Relaxed point defects in W2C (Pbcn)

Each is one defect in a periodic cell, named by the atoms that it adds and removes. Nearby atoms may have rearranged, and its site needn't be the most stable one. Unless it was free, the lattice is the bulk crystal's, which may come from another functional.

Nb in place of one W atom (C16NbW31), relaxed in r2SCAN:
48
Lattice="-4.7155 6.0794 5.2075 -4.7155 6.0794 -5.2075 -4.7155 -6.0794 -5.2075" pbc="T T T"
W -8.261 -0.757 -7.372
W -8.22 2.306 -7.38
C -7.07 0.743 -6.511
C -9.425 3.784 -6.5
W -5.939 -3.767 -5.616
W -5.859 -0.747 -5.632
W -10.637 2.296 -5.627
W -5.914 2.291 -5.636
W -10.576 5.334 -5.632
W -5.877 5.319 -5.637
W -8.275 0.753 -4.786
W -8.219 3.788 -4.777
C -4.734 -3.747 -3.886
C -7.067 -0.73 -3.912
C -9.426 2.3 -3.904
C -4.713 2.308 -3.906
C -11.768 5.325 -3.895
C -7.067 5.348 -3.9
W -5.919 -2.275 -3.015
W -5.855 0.751 -3.036
W -10.631 3.78 -3.023
W -5.916 3.798 -3.025
W -10.565 6.818 -3.017
W -5.87 6.838 -3.018
W -8.28 -0.747 -2.194
W -3.56 -0.743 -2.181
W -8.2 2.309 -2.192
W -3.506 2.29 -2.181
W -8.279 5.33 -2.176
W -8.223 8.374 -2.177
C -7.052 0.74 -1.326
C -2.35 0.743 -1.297
C -9.424 3.772 -1.298
C -4.711 3.777 -1.299
C -7.069 6.819 -1.299
C -9.424 9.86 -1.304
W -5.907 2.294 -0.43
W -5.86 5.332 -0.427
Nb -8.291 0.743 0.417
W -3.561 0.75 0.427
W -8.232 3.808 0.436
W -3.499 3.791 0.426
W -8.272 6.832 0.426
W -8.209 9.856 0.423
C -4.715 2.301 1.304
C -7.061 5.349 1.306
W -5.924 3.782 2.18
W -5.855 6.825 2.189

Nb in place of one C atom (C15NbW32), relaxed in r2SCAN:
48
Lattice="-4.7155 6.0794 5.2075 -4.7155 6.0794 -5.2075 -4.7155 -6.0794 -5.2075" pbc="T T T"
W -8.296 -0.841 -7.323
W -8.404 2.059 -7.126
C -9.491 3.745 -6.457
C -7.012 0.636 -6.442
W -5.924 5.278 -5.665
W -6.001 -3.814 -5.61
W -5.866 -0.863 -5.565
W -5.92 2.262 -5.647
W -10.65 5.264 -5.561
W -10.768 2.345 -5.546
W -8.273 3.776 -4.761
W -8.067 0.875 -4.601
C -7.063 -0.813 -3.867
C -4.77 2.239 -3.887
C -7.073 5.347 -3.929
C -9.455 2.304 -3.845
C -11.83 5.273 -3.843
W -5.968 3.761 -3.134
W -10.732 6.919 -3.059
W -5.897 6.906 -3.063
W -5.829 0.655 -2.964
W -6.039 -2.367 -2.912
W -10.656 3.76 -2.949
W -8.568 5.48 -2.477
W -8.301 -0.824 -2.18
W -8.28 8.272 -2.163
W -3.62 -0.794 -2.137
W -8.288 2.202 -2.079
W -3.595 2.301 -2.12
C -7.147 0.639 -1.266
C -2.434 0.734 -1.294
C -7.091 6.637 -1.306
C -9.447 9.822 -1.298
C -9.337 3.774 -1.187
C -5.016 3.902 -1.21
W -7.162 4.319 -0.762
W -5.888 2.069 -0.453
W -5.417 5.832 -0.12
W -8.415 0.526 0.437
W -3.579 0.788 0.409
W -3.556 3.769 0.406
W -8.262 6.819 0.459
W -8.272 9.803 0.463
Nb -8.503 3.152 0.955
C -4.761 2.308 1.311
C -7.183 5.218 1.259
W -5.957 3.809 2.17
W -5.923 6.862 2.257
